Relaxed crystal structures

Ca2InPN4 (I-4), relaxed in r2SCAN:
{"group": "I-4", "cell": {"a": 5.423, "c": 7.462}, "sites": [["Ca", "2b", 0, 0, 0.5], ["Ca", "2d", 0, 0.5, 0.75], ["In", "2c", 0, 0.5, 0.25], ["P", "2a", 0, 0, 0], ["N", "8g", 0.1728, 0.2026, 0.1122]]}
